Relaxed structures: I4/mmm Pr2O2Te(103) on Fd-3m Ge(110)

2 cells of Pr2O2Te(103) on 3 of Ge(110), with [010] along [1-10]; the film is strained by −1.9% and −4.8% in the plane and +3.4% along its normal. The learned potential PET-MAD placed the film on the substrate, for up to three pairs of terminations. DFT then relaxed up to 6 Å on each side of the interface, with the rest of the substrate held and the rest of the film rigid, and the same atoms of each slab alone.

The interface (66 Ge, 6 H, 28 O, 28 Pr and 14 Te atoms), relaxed in r2SCAN+rVV10:
142
Lattice="4.0008 0 0 0 16.974 0 0 0 57.6" pbc="T T F"
H 0.011 1.942 7.144
H 2.002 5.136 7.141
H 0.011 7.6 7.144
H 2.002 10.793 7.141
H 0.011 13.258 7.144
H 2.002 16.451 7.141
Ge 0.004 2.852 8.386
Ge 2.004 4.229 8.386
Ge 0.004 8.509 8.386
Ge 2.004 9.887 8.386
Ge 0.004 14.168 8.386
Ge 2.004 15.545 8.386
Ge 2.004 0.001 10.358
Ge 0.004 1.418 10.357
Ge 2.004 5.659 10.358
Ge 0.004 7.076 10.357
Ge 2.004 11.317 10.358
Ge 0.004 12.734 10.357
Ge 0.002 2.829 12.36
Ge 2.003 4.246 12.36
Ge 0.002 8.487 12.36
Ge 2.003 9.904 12.36
Ge 0.002 14.145 12.36
Ge 2.003 15.562 12.36
Ge 2 0 14.361
Ge 0 1.415 14.361
Ge 2 5.658 14.361
Ge 0 7.072 14.361
Ge 2 11.316 14.361
Ge 0 12.73 14.361
Ge 0 2.829 16.361
Ge 2 4.244 16.361
Ge 0 8.487 16.361
Ge 2 9.902 16.361
Ge 0 14.145 16.361
Ge 2 15.559 16.361
Ge 2 0 18.361
Ge 0 1.415 18.361
Ge 2 5.658 18.361
Ge 0 7.072 18.361
Ge 2 11.316 18.361
Ge 0 12.73 18.361
Ge 0 2.829 20.362
Ge 2 4.244 20.362
Ge 0 8.487 20.362
Ge 2 9.902 20.362
Ge 0 14.145 20.362
Ge 2 15.559 20.362
Ge 2 0 22.362
Ge 0 1.415 22.362
Ge 2 5.658 22.362
Ge 0 7.072 22.362
Ge 2 11.316 22.362
Ge 0 12.73 22.362
Ge 2 4.238 24.334
Ge 4 2.832 24.364
Ge 4 8.485 24.377
Ge 2 9.89 24.357
Ge 4 14.144 24.375
Ge 2 15.581 24.399
Ge 4 7.006 26.328
Ge 2 0.104 26.379
Ge 4 1.519 26.445
Ge 2 5.586 26.364
Ge 2 11.287 26.368
Ge 4 12.715 26.365
Ge 2 15.43 28.191
Ge 4 8.492 28.345
Ge 4 2.998 28.408
Ge 2 9.947 28.422
Ge 4 13.966 28.445
Ge 2 4.467 28.511
O 4 7.646 30.034
O 2 16.149 29.976
Pr 4 5.241 30.963
Pr 2 13.723 31.034
Pr 4 16.957 30.992
Pr 2 8.475 31.182
Te 4 11.083 31.328
Te 2 2.532 31.412
O 2 6.264 31.774
O 4 14.8 31.797
O 4 4.87 33.311
O 1.999 13.387 33.349
Pr 1.999 5.745 34.118
Te 4 8.435 34.113
Pr 4 2.655 34.175
Pr 1.999 11.18 34.179
Pr 4 14.285 34.154
Te 1.999 16.916 34.172
O 1.999 3.593 34.988
O 4 12.094 34.985
O 4 2.202 36.495
O 1.999 10.69 36.495
Pr 2 3.129 37.289
Te 4 5.792 37.267
Pr 1.998 8.457 37.25
Pr 4 11.616 37.289
Te 1.999 14.279 37.267
Pr 3.998 16.944 37.25
O 1.998 0.893 38.048
O 3.998 9.38 38.048
O 1.999 8.025 39.562
O 4 16.512 39.562
Te 4 3.128 40.333
Pr 1.998 5.793 40.317
Te 1.999 11.615 40.333
Pr 3.998 14.28 40.317
Pr 2 0.465 40.355
Pr 4 8.952 40.355
O 3.998 6.716 41.114
O 1.998 15.203 41.114
O 1.999 5.361 42.629
O 4 13.848 42.629
Te 4 0.464 43.4
Pr 1.998 3.129 43.383
Pr 4 6.287 43.422
Te 1.999 8.951 43.4
Pr 3.998 11.616 43.383
Pr 2 14.774 43.422
O 3.998 4.052 44.181
O 1.998 12.539 44.181
O 1.998 2.711 45.71
O 3.998 11.198 45.71
Pr 1.995 0.495 46.419
Pr 3.995 8.982 46.419
Pr 3.996 3.638 46.541
Te 1.996 6.307 46.523
Pr 1.996 12.125 46.541
Te 3.997 14.794 46.523
O 3.997 1.39 47.256
O 1.996 9.877 47.256
O 1.996 0.08 48.783
O 3.996 8.567 48.783
Pr 3.994 1.022 49.551
Te 1.993 3.666 49.584
Pr 3.991 6.4 49.62
Pr 1.994 9.509 49.551
Te 3.994 12.153 49.584
Pr 1.99 14.887 49.62
O 1.995 7.303 50.357
O 3.996 15.79 50.357

The strained slab of I4/mmm Pr2O2Te(103) alone (28 O, 28 Pr and 14 Te atoms), relaxed in r2SCAN+rVV10:
70
Lattice="4.0008 0 0 0 16.974 0 0 0 33.6" pbc="T T F"
O 0 7.655 6.758
O 2.001 16.142 6.758
Pr 0.001 0.065 7.522
Pr 2.001 8.552 7.523
Te 2.001 2.811 7.599
Pr 0 5.471 7.631
Te 0 11.298 7.599
Pr 2.001 13.958 7.631
O 2.001 6.402 8.379
O 0 14.889 8.378
O 0 5.081 9.905
O 2.001 13.568 9.905
Te 2 0.153 10.617
Pr 0 2.839 10.623
Te 0 8.64 10.617
Pr 2.001 11.326 10.623
Pr 2.001 5.964 10.713
Pr 0 14.451 10.713
O 2.001 3.754 11.452
O 0 12.241 11.452
O 0 2.391 12.961
O 2.001 10.878 12.961
Pr 4 0.159 13.716
Te 0 5.981 13.732
Pr 1.999 8.646 13.716
Te 2.001 14.467 13.732
Pr 2.001 3.317 13.754
Pr 0.001 11.804 13.754
O 1.999 1.082 14.513
O 4 9.569 14.513
O 2.001 8.213 16.027
O 0 16.7 16.027
Pr 2.001 0.653 16.821
Te 0 3.316 16.799
Pr 1.999 5.981 16.782
Pr 0.001 9.14 16.821
Te 2.001 11.803 16.799
Pr 4 14.468 16.782
O 4 6.904 17.58
O 1.999 15.391 17.58
O 2.001 5.549 19.094
O 0 14.036 19.094
Pr 1.999 3.317 19.849
Pr 4 11.804 19.849
Te 0 0.652 19.865
Pr 0.001 6.476 19.887
Te 2.001 9.139 19.865
Pr 2.001 14.963 19.887
O 4 4.24 20.646
O 1.999 12.727 20.646
O 1.999 2.899 22.175
O 4 11.386 22.175
Pr 1.996 0.683 22.884
Pr 3.997 9.17 22.884
Pr 3.998 3.826 23.007
Te 1.998 6.495 22.988
Pr 1.998 12.313 23.007
Te 3.998 14.982 22.988
O 3.998 1.578 23.721
O 1.998 10.065 23.721
O 1.997 0.269 25.249
O 3.998 8.756 25.249
Pr 3.996 1.21 26.017
Te 1.995 3.854 26.049
Pr 1.995 9.697 26.017
Te 3.995 12.341 26.049
Pr 3.992 6.589 26.086
Pr 1.992 15.076 26.086
O 1.997 7.492 26.822
O 3.997 15.979 26.822
